Relaxed crystal structures

K2SeS2 (Cmc21), relaxed in r2SCAN:
{"group": "Cmc2_1", "cell": {"a": 7.413, "b": 10.075, "c": 7.5}, "sites": [["K", "4a", 0, 0.4242, 0.398], ["K", "4a", 0, 0.8949, 0.11], ["Se", "4a", 0, 0.2115, 0.0624], ["S", "8b", 0.2363, 0.1579, 0.2344]]}

K2Se2S (Cmc21), no spin, relaxed in r2SCAN:
{"group": "Cmc2_1", "cell": {"a": 7.579, "b": 10.613, "c": 7.542}, "sites": [["K", "4a", 0, 0.4057, 0.398], ["K", "4a", 0, 0.8975, 0.1462], ["S", "4a", 0, 0.193, 0.0903], ["Se", "8b", 0.2389, 0.1543, 0.2594]]}

K2Se2S (Cmc21), relaxed in r2SCAN:
{"group": "Cmc2_1", "cell": {"a": 7.581, "b": 10.603, "c": 7.546}, "sites": [["K", "4a", 0, 0.4059, 0.398], ["K", "4a", 0, 0.8974, 0.146], ["S", "4a", 0, 0.1931, 0.0899], ["Se", "8b", 0.2388, 0.1542, 0.2589]]}

K2SeS2 (P21), relaxed in r2SCAN:
{"group": "P2_1", "cell": {"a": 6.376, "b": 7.501, "c": 6.364, "beta": 108.43}, "sites": [["K", "2a", 0.4099, 0.398, 0.5852], ["K", "2a", 0.904, 0.136, 0.1124], ["S", "2a", 0.1888, 0.0865, 0.7943], ["S", "2a", 0.924, 0.2448, 0.6142], ["Se", "2a", 0.3944, 0.2548, 0.0799]]}

K3VS4 (I-43m), relaxed in r2SCAN:
{"group": "I-43m", "cell": {"a": 7.651}, "sites": [["K", "6b", 0, 0.5, 0.5], ["V", "2a", 0, 0, 0], ["S", "8c", 0.1631, 0.1631, 0.1631]]}

K3AuO (Pm-3m), relaxed in r2SCAN:
{"group": "Pm-3m", "cell": {"a": 5.223}, "sites": [["K", "3c", 0, 0.5, 0.5], ["Au", "1a", 0, 0, 0], ["O", "1b", 0.5, 0.5, 0.5]]}
